Crystal record: Ca3SiTe (P-6m2)

This crystal was built from Ca3SiSe (P3m1; itself a randomly generated crystal) by replacing Se by Te.

The geometry is from r2SCAN (our DFT code, 500 eV cutoff) under symmetry constraints. Single-point runs followed with the hybrid HSE06+D3(BJ)-ATM (our DFT code). Values from PBEsol (our DFT code) follow a separate relaxation.

Computing times, on virtual CPUs of a shared Intel Xeon (Granite Rapids) server
Method | k-points | One run
r2SCAN (our DFT code) | 6×6×4 | 16 s on 1 CPU
r2SCAN (VASP) | 6×6×4 | not given
PBEsol (our DFT code) | 6×6×4 | 7.7 s on 1 CPU
r2SCAN+SOC (our DFT code) | 6×6×4 | 2.3 min on 2 CPUs
HSE06+D3(BJ)-ATM (our DFT code) | 4×4×2 | 2.1 min on 1 CPU
One run is the wall time to compute the 5-atom cell from scratch, at fixed geometry with those k-points, plus any analysis of its bands, orbitals and charges, which differs between methods.

A machine-learned potential finds that this structure, once disturbed, distorts and gains at least 73 meV per atom. Spin-orbit coupling is left out of the properties listed below, though the crystal holds Te.

Property | Method and value
Band gap (eV) | r2SCAN gives 0.37, HSE06+D3(BJ)-ATM gives 0.62, PBEsol gives 0.00
Formation energy (eV/atom) | r2SCAN gives −0.907, PBEsol gives −0.778
Volume per atom (Å³) | r2SCAN gives 30.27, PBEsol gives 29.16
Bulk modulus (GPa) | PBEsol gives 37
Harmonic-mean electron mass (m_e) | r2SCAN gives 0.346
Harmonic-mean hole mass (m_e) | r2SCAN gives 0.16

In r2SCAN the gap is indirect; the valence edge is mainly Si p and Te p; the conduction edge is mainly Ca d.

At 0 K, PBEsol finds no imaginary vibration at the zone centre, though the machine-learned potential PET-OMat-S finds it unstable, with imaginary vibration in a supercell of 40 atoms (down to 71i cm⁻¹).

data_Ca3SiTe
_symmetry_space_group_name_H-M 'P-6m2'
_symmetry_Int_Tables_number 187
_cell_length_a 4.829
_cell_length_b 4.829
_cell_length_c 7.495
_cell_angle_alpha 90
_cell_angle_beta 90
_cell_angle_gamma 120
loop_
_atom_site_label
_atom_site_fract_x
_atom_site_fract_y
_atom_site_fract_z
Si1 0 0 0
Ca1 0.6667 0.3333 0.2597
Ca2 0.3333 0.6667 0
Te1 0.3333 0.6667 0.5